Relaxed structures: P6/mmm AlB2(0001) on R-3m Ba2NF(0001)

7 cells of AlB2(0001) on 4 of Ba2NF(0001), with [1-540] along [1-210]; the film is strained by +0.6% and +0.6% in the plane and +0.2% along its normal. The learned potential PET-MAD placed the film on the substrate, for up to three pairs of terminations. DFT then relaxed up to 6 Å on each side of the interface, with the rest of the substrate held and the rest of the film rigid, and the same atoms of each slab alone.

The interface (28 Al, 56 B, 32 Ba, 16 F and 16 N atoms), relaxed in r2SCAN+rVV10:
148
Lattice="-7.9535 0 0 3.9768 -6.888 0 0 0 53.76" pbc="T T F"
F -0.02 -4.599 7.417
F -2.008 -1.155 7.417
Ba 1.927 -5.778 8.679
Ba -0.062 -2.334 8.679
Ba -1.95 -5.724 8.772
Ba -3.938 -2.28 8.772
N -2.002 -3.446 10.163
N -3.991 -0.003 10.163
N 3.967 -6.882 10.395
N 1.979 -3.438 10.395
Ba 0.028 -4.571 11.737
Ba -1.96 -1.127 11.737
Ba -4.001 -4.602 11.779
Ba -5.99 -1.158 11.779
F -1.988 -5.74 13.639
F 1.988 -5.74 13.639
F -3.977 -2.296 13.639
F 0 -2.296 13.639
Ba -1.988 -3.444 15.422
Ba 1.988 -3.444 15.422
Ba -3.977 0 15.422
Ba 0 0 15.422
N -3.977 -4.592 16.924
N 0 -4.592 16.924
N -5.965 -1.148 16.924
N -1.988 -1.148 16.924
Ba -1.988 -5.74 18.426
Ba 1.988 -5.74 18.426
Ba -3.977 -2.296 18.426
Ba 0 -2.296 18.426
F -1.988 -3.444 20.209
F 1.988 -3.444 20.209
F -3.977 0 20.209
F 0 0 20.209
Ba -3.977 -4.592 21.991
Ba 0 -4.592 21.991
Ba -5.965 -1.148 21.991
Ba -1.988 -1.148 21.991
N -1.988 -5.74 23.494
N 1.988 -5.74 23.494
N -3.977 -2.296 23.494
N 0 -2.296 23.494
Ba -1.988 -3.444 24.996
Ba 1.988 -3.444 24.996
Ba -3.977 0 24.996
Ba 0 0 24.996
F -3.977 -4.592 26.778
F 0 -4.592 26.778
F -5.965 -1.148 26.778
F -1.988 -1.148 26.778
Ba -1.992 -5.717 28.545
Ba 1.978 -5.721 28.544
Ba -4.001 -2.262 28.574
Ba -0.016 -2.281 28.562
N 3.951 -6.88 29.96
N -3.991 -0.038 29.977
N -1.964 -3.436 30.109
N 1.964 -3.428 30.135
Ba -3.981 -4.56 31.546
Ba 0.009 -4.608 31.553
Ba -6.037 -1.111 31.574
Ba -1.974 -1.125 31.56
F 3.896 -6.759 33.238
F 0.006 -2.414 33.233
Al -0.65 -2.737 34.84
Al -3.573 -6.304 34.872
Al -0.956 -5.519 34.92
Al -3.216 -3.564 34.92
Al 1.92 -4.549 34.961
Al -5.38 -1.583 35.013
Al -2.755 -0.603 34.992
B -7.199 -1.245 36.531
B -0.947 -0.935 36.528
B 2.466 -6.178 36.604
B 0.188 -4.2 36.636
B 1.324 -2.888 36.596
B -2.082 -6.827 36.692
B 0.756 -5.836 36.687
B -2.64 -5.183 36.704
B -4.352 -4.862 36.67
B -1.526 -3.881 36.695
B -4.919 -3.231 36.69
B -2.087 -2.238 36.706
B -3.782 -1.913 36.687
B -4.36 -0.26 36.688
Al -3.791 -6.511 38.238
Al -0.379 -2.557 38.23
Al -0.952 -5.514 38.293
Al 1.888 -4.531 38.266
Al -3.224 -3.549 38.298
Al -5.513 -1.585 38.269
Al -2.646 -0.59 38.274
B -2.104 -6.822 39.926
B 2.443 -6.167 39.927
B 0.737 -5.838 39.926
B -2.67 -5.183 39.927
B -4.376 -4.854 39.926
B 0.171 -4.199 39.927
B -1.536 -3.87 39.926
B -4.942 -3.215 39.927
B 1.305 -2.886 39.926
B -2.102 -2.231 39.927
B -3.808 -1.902 39.926
B -7.215 -1.247 39.927
B -0.967 -0.918 39.926
B -4.374 -0.263 39.927
Al -3.807 -6.495 41.562
Al -0.967 -5.511 41.562
Al 1.874 -4.527 41.562
Al -3.239 -3.543 41.562
Al -0.399 -2.559 41.562
Al -5.512 -1.575 41.562
Al -2.671 -0.591 41.562
B -2.095 -6.823 43.162
B 2.452 -6.167 43.162
B 0.746 -5.839 43.162
B -2.661 -5.184 43.162
B -4.367 -4.855 43.162
B 0.179 -4.199 43.162
B -1.526 -3.871 43.162
B -4.934 -3.215 43.162
B 1.314 -2.887 43.162
B -2.093 -2.231 43.162
B -3.799 -1.903 43.162
B -7.206 -1.248 43.162
B -0.958 -0.919 43.162
B -4.365 -0.264 43.162
Al -3.795 -6.487 44.909
Al -0.954 -5.503 44.909
Al 1.887 -4.519 44.909
Al -3.226 -3.535 44.909
Al -0.386 -2.551 44.909
Al -5.499 -1.567 44.909
Al -2.658 -0.583 44.909
B -2.088 -6.815 46.411
B 2.457 -6.159 46.41
B 0.752 -5.831 46.411
B -2.656 -5.175 46.41
B -4.36 -4.847 46.411
B 0.184 -4.191 46.41
B -1.52 -3.863 46.411
B -4.929 -3.207 46.41
B 1.321 -2.879 46.411
B -2.088 -2.223 46.41
B -3.792 -1.895 46.411
B -7.201 -1.239 46.41
B -0.952 -0.911 46.411
B -4.361 -0.255 46.41

The strained slab of P6/mmm AlB2(0001) alone (28 Al and 56 B atoms), relaxed in r2SCAN+rVV10:
84
Lattice="-7.9535 0 0 3.9768 -6.888 0 0 0 25.6" pbc="T T F"
Al -4.212 -6.168 7.006
Al -1.372 -5.184 7.006
Al 1.469 -4.2 7.006
Al -3.644 -3.216 7.006
Al -0.804 -2.232 7.006
Al -5.917 -1.248 7.006
Al -3.076 -0.264 7.006
B -0.806 -6.825 8.791
B -2.511 -6.497 8.791
B 2.035 -5.841 8.791
B 0.33 -5.513 8.791
B -3.078 -4.857 8.791
B -4.783 -4.529 8.791
B -0.238 -3.873 8.791
B -1.943 -3.545 8.791
B -5.351 -2.889 8.791
B 0.898 -2.561 8.791
B -2.51 -1.905 8.791
B -4.215 -1.577 8.791
B 0.331 -0.921 8.791
B -1.375 -0.593 8.791
Al -4.215 -6.169 10.387
Al -1.375 -5.185 10.387
Al 1.466 -4.201 10.387
Al -3.647 -3.217 10.387
Al -0.807 -2.233 10.387
Al -5.92 -1.249 10.387
Al -3.079 -0.265 10.387
B -0.806 -6.827 12.055
B -2.512 -6.498 12.054
B 2.034 -5.843 12.055
B 0.328 -5.514 12.054
B -3.079 -4.859 12.055
B -4.785 -4.53 12.054
B -0.238 -3.875 12.055
B -1.944 -3.546 12.054
B -5.351 -2.891 12.055
B 0.896 -2.562 12.054
B -2.511 -1.907 12.055
B -4.217 -1.578 12.054
B 0.33 -0.923 12.055
B -1.376 -0.594 12.054
Al -4.216 -6.171 13.69
Al -1.375 -5.187 13.69
Al 1.465 -4.203 13.69
Al -3.648 -3.219 13.69
Al -0.807 -2.235 13.69
Al -5.92 -1.251 13.69
Al -3.08 -0.267 13.69
B -0.797 -6.827 15.29
B -2.503 -6.499 15.29
B 2.043 -5.843 15.29
B 0.337 -5.515 15.29
B -3.07 -4.859 15.29
B -4.776 -4.531 15.29
B -0.229 -3.875 15.29
B -1.935 -3.547 15.29
B -5.342 -2.892 15.29
B 0.905 -2.563 15.29
B -2.502 -1.907 15.29
B -4.207 -1.579 15.29
B 0.339 -0.923 15.29
B -1.367 -0.595 15.29
Al -4.203 -6.163 17.037
Al -1.363 -5.179 17.037
Al 1.478 -4.195 17.037
Al -3.635 -3.211 17.037
Al -0.794 -2.227 17.037
Al -5.908 -1.243 17.037
Al -3.067 -0.259 17.037
B -0.793 -6.819 18.538
B -2.497 -6.491 18.539
B 2.048 -5.835 18.538
B 0.344 -5.507 18.539
B -3.065 -4.851 18.538
B -4.769 -4.523 18.539
B -0.224 -3.867 18.538
B -1.929 -3.539 18.539
B -5.338 -2.883 18.538
B 0.912 -2.555 18.539
B -2.497 -1.899 18.538
B -4.201 -1.571 18.539
B 0.344 -0.915 18.538
B -1.361 -0.587 18.539

The interface (28 Al, 56 B, 32 Ba, 16 F and 16 N atoms), relaxed in r2SCAN+rVV10:
148
Lattice="-7.9535 0 0 3.9768 -6.888 0 0 0 51.84" pbc="T T F"
F -0.02 -4.599 6.535
F -2.008 -1.155 6.535
Ba 1.927 -5.778 7.796
Ba -0.062 -2.334 7.796
Ba -1.95 -5.724 7.889
Ba -3.938 -2.28 7.889
N -2.002 -3.446 9.28
N -3.991 -0.003 9.28
N 3.967 -6.882 9.512
N 1.979 -3.438 9.512
Ba -4.001 -4.602 10.896
Ba 0.028 -4.571 10.854
Ba -5.99 -1.158 10.896
Ba -1.96 -1.127 10.854
F -1.988 -5.74 12.757
F 1.988 -5.74 12.757
F -3.977 -2.296 12.757
F 0 -2.296 12.757
Ba -1.988 -3.444 14.539
Ba 1.988 -3.444 14.539
Ba -3.977 0 14.539
Ba 0 0 14.539
N -3.977 -4.592 16.041
N 0 -4.592 16.041
N -5.965 -1.148 16.041
N -1.988 -1.148 16.041
Ba -1.988 -5.74 17.544
Ba 1.988 -5.74 17.544
Ba -3.977 -2.296 17.544
Ba 0 -2.296 17.544
F -1.988 -3.444 19.326
F 1.988 -3.444 19.326
F -3.977 0 19.326
F 0 0 19.326
Ba -3.977 -4.592 21.109
Ba 0 -4.592 21.109
Ba -5.965 -1.148 21.109
Ba -1.988 -1.148 21.109
N -1.988 -5.74 22.611
N 1.988 -5.74 22.611
N -3.977 -2.296 22.611
N 0 -2.296 22.611
Ba -1.988 -3.444 24.113
Ba 1.988 -3.444 24.113
Ba -3.977 0 24.113
Ba 0 0 24.113
F -3.977 -4.592 25.896
F 0 -4.592 25.896
F -5.965 -1.148 25.896
F -1.988 -1.148 25.896
Ba -3.942 -2.274 27.581
Ba -2.089 -5.839 27.653
Ba 1.935 -5.743 27.97
Ba -0.061 -2.393 27.991
N -5.819 -3.361 28.861
N -2.164 -3.591 29.024
N -4.135 -0.104 29.08
N -3.821 -6.823 29.426
F 1.694 -5.543 30.83
Ba -4.074 -4.519 30.763
Ba -5.991 -1.401 30.792
F -0.098 -2.688 30.868
Ba -2.016 -1.118 30.934
Ba -0.665 -5.051 30.961
B 0.911 -5.999 33.835
B -2.518 -5.363 33.818
B -4.793 -3.402 33.818
B 1.474 -3.049 33.837
B -1.944 -2.42 33.844
B -3.635 -2.073 33.787
B -7.063 -1.43 33.847
B -4.215 -0.442 33.782
B -5.912 -0.093 33.807
B 2.601 -6.354 33.851
B -4.208 -5.021 33.858
B 0.327 -4.38 33.872
B -1.364 -4.032 33.85
B -0.793 -1.079 33.86
Al -3.634 -6.665 35.281
Al -0.804 -5.697 35.273
Al 2.039 -4.7 35.279
Al -3.082 -3.712 35.275
Al -0.233 -2.731 35.284
Al -5.338 -1.741 35.254
Al -2.519 -0.771 35.269
B 2.611 -6.349 37.043
B 0.905 -6.019 37.037
B -2.503 -5.364 37.035
B -4.209 -5.037 37.038
B 0.338 -4.381 37.044
B -1.368 -4.052 37.036
B -4.775 -3.397 37.032
B 1.472 -3.068 37.039
B -1.934 -2.413 37.037
B -3.64 -2.085 37.024
B -7.047 -1.429 37.036
B -0.8 -1.1 37.043
B -4.207 -0.444 37.025
B -5.913 -0.117 37.028
Al -3.639 -6.677 38.633
Al -0.799 -5.693 38.633
Al 2.042 -4.709 38.633
Al -3.071 -3.725 38.633
Al -0.231 -2.741 38.633
Al -5.344 -1.757 38.633
Al -2.503 -0.773 38.633
B 2.611 -6.349 40.271
B 0.905 -6.02 40.271
B -2.502 -5.365 40.271
B -4.208 -5.036 40.271
B 0.339 -4.381 40.271
B -1.368 -4.052 40.271
B -4.774 -3.397 40.271
B 1.473 -3.068 40.271
B -1.934 -2.413 40.271
B -3.64 -2.084 40.271
B -7.047 -1.429 40.271
B -0.799 -1.1 40.271
B -4.206 -0.445 40.271
B -5.912 -0.116 40.271
Al -3.64 -6.674 41.895
Al -0.8 -5.69 41.895
Al 2.041 -4.706 41.895
Al -3.072 -3.722 41.895
Al -0.232 -2.738 41.895
Al -5.345 -1.754 41.895
Al -2.504 -0.77 41.895
B 2.618 -6.347 43.49
B 0.912 -6.019 43.489
B -2.495 -5.363 43.49
B -4.201 -5.035 43.489
B 0.345 -4.379 43.49
B -1.36 -4.051 43.489
B -4.768 -3.395 43.49
B 1.48 -3.067 43.489
B -1.927 -2.411 43.49
B -3.633 -2.083 43.489
B -7.04 -1.427 43.49
B -0.792 -1.099 43.489
B -4.2 -0.443 43.49
B -5.905 -0.115 43.489
Al -3.629 -6.672 45.261
Al -0.789 -5.688 45.261
Al 2.052 -4.704 45.261
Al -3.061 -3.72 45.261
Al -0.221 -2.736 45.261
Al -5.334 -1.752 45.261
Al -2.493 -0.768 45.261

The strained slab of P6/mmm AlB2(0001) alone (28 Al and 56 B atoms), relaxed in r2SCAN+rVV10:
84
Lattice="-7.9535 0 0 3.9768 -6.888 0 0 0 25.6" pbc="T T F"
B 2.589 -6.373 7.082
B 0.929 -6 7.082
B -2.525 -5.389 7.082
B -4.184 -5.016 7.082
B 0.315 -4.404 7.082
B -1.345 -4.032 7.083
B -4.798 -3.42 7.082
B 1.496 -3.049 7.083
B -1.957 -2.436 7.082
B -3.617 -2.065 7.082
B -7.069 -1.452 7.082
B -0.776 -1.081 7.082
B -4.228 -0.468 7.082
B -5.888 -0.097 7.082
Al -3.638 -6.679 8.536
Al -0.798 -5.695 8.536
Al 2.042 -4.711 8.536
Al -3.071 -3.727 8.536
Al -0.23 -2.743 8.536
Al -5.343 -1.759 8.536
Al -2.502 -0.775 8.536
B 2.613 -6.363 10.32
B 0.908 -6.036 10.32
B -2.5 -5.379 10.32
B -4.205 -5.052 10.32
B 0.34 -4.395 10.32
B -1.365 -4.068 10.32
B -4.772 -3.411 10.32
B 1.476 -3.084 10.32
B -1.932 -2.427 10.32
B -3.637 -2.1 10.32
B -7.045 -1.444 10.32
B -0.796 -1.116 10.32
B -4.204 -0.459 10.32
B -5.909 -0.132 10.32
Al -3.638 -6.693 11.911
Al -0.797 -5.71 11.911
Al 2.043 -4.725 11.911
Al -3.07 -3.741 11.911
Al -0.229 -2.757 11.911
Al -5.342 -1.774 11.911
Al -2.502 -0.789 11.911
B 2.613 -6.366 13.549
B 0.906 -6.037 13.549
B -2.5 -5.382 13.549
B -4.207 -5.053 13.549
B 0.34 -4.398 13.549
B -1.366 -4.069 13.549
B -4.773 -3.414 13.549
B 1.475 -3.085 13.549
B -1.932 -2.43 13.549
B -3.638 -2.101 13.549
B -7.045 -1.446 13.549
B -0.798 -1.117 13.549
B -4.205 -0.462 13.549
B -5.911 -0.133 13.549
Al -3.639 -6.69 15.173
Al -0.798 -5.706 15.173
Al 2.042 -4.722 15.173
Al -3.071 -3.738 15.173
Al -0.23 -2.754 15.173
Al -5.343 -1.77 15.173
Al -2.503 -0.786 15.173
B 2.619 -6.364 16.768
B 0.914 -6.035 16.767
B -2.494 -5.38 16.768
B -4.199 -5.051 16.767
B 0.347 -4.396 16.768
B -1.359 -4.067 16.767
B -4.766 -3.412 16.768
B 1.482 -3.083 16.767
B -1.926 -2.428 16.768
B -3.631 -2.099 16.767
B -7.039 -1.444 16.768
B -0.791 -1.115 16.767
B -4.198 -0.46 16.768
B -5.904 -0.131 16.767
Al -3.628 -6.689 18.539
Al -0.787 -5.705 18.539
Al 2.053 -4.721 18.539
Al -3.06 -3.737 18.539
Al -0.219 -2.753 18.539
Al -5.332 -1.769 18.539
Al -2.492 -0.785 18.539
